Relaxed crystal structures

Tl3PaF8 (Pm-3m), relaxed in r2SCAN:
{"group": "Pm-3m", "cell": {"a": 6.142}, "sites": [["Tl", "3c", 0, 0.5, 0.5], ["Pa", "1a", 0, 0, 0], ["F", "8g", 0.2085, 0.2085, 0.2085]]}

Cs2PaF7 (C2/c), relaxed in r2SCAN:
{"group": "C2/c", "cell": {"a": 14.459, "b": 7.305, "c": 8.3, "beta": 122.63}, "sites": [["Cs", "8f", 0.1703, 0.0122, 0.1197], ["Pa", "4e", 0, 0.4693, 0.25], ["F", "4e", 0, 0.1653, 0.25], ["F", "8f", 0.0688, 0.3778, 0.0752], ["F", "8f", 0.1052, 0.3002, 0.7882], ["F", "8f", 0.1626, 0.38, 0.4725]]}

LiCaPaF8 (Pmmm), relaxed in r2SCAN:
{"group": "Pmmm", "cell": {"a": 5.294, "b": 5.476, "c": 5.248}, "sites": [["Pa", "1a", 0, 0, 0], ["Ca", "1f", 0.5, 0.5, 0], ["Li", "1d", 0.5, 0, 0.5], ["F", "8A", 0.2484, 0.2297, 0.2372]]}
